Relaxed crystal structures

Mg2ZrSnO6 (R3), relaxed in r2SCAN:
{"group": "R3", "cell": {"a": 5.294, "c": 14.137}, "sites": [["Mg", "3a", 0, 0, 0.355], ["Mg", "3a", 0, 0, 0.6451], ["Zr", "3a", 0, 0, 0.1427], ["Sn", "3a", 0, 0, 0.8557], ["O", "9b", 0.3047, 0.0081, 0.2512], ["O", "9b", 0.7026, 1.0017, 0.7532]]}

ZrSn2O6 (C2/m), relaxed in r2SCAN:
{"group": "C2/m", "cell": {"a": 15.04, "b": 3.207, "c": 4.901, "beta": 92.39}, "sites": [["Zr", "2a", 0, 0, 0], ["Sn", "4i", 0.6588, 0, 0.527], ["O", "4i", 0.0968, 0, 0.3238], ["O", "4i", 0.5642, 0, 0.8177], ["O", "4i", 0.2274, 0, 0.7076]]}
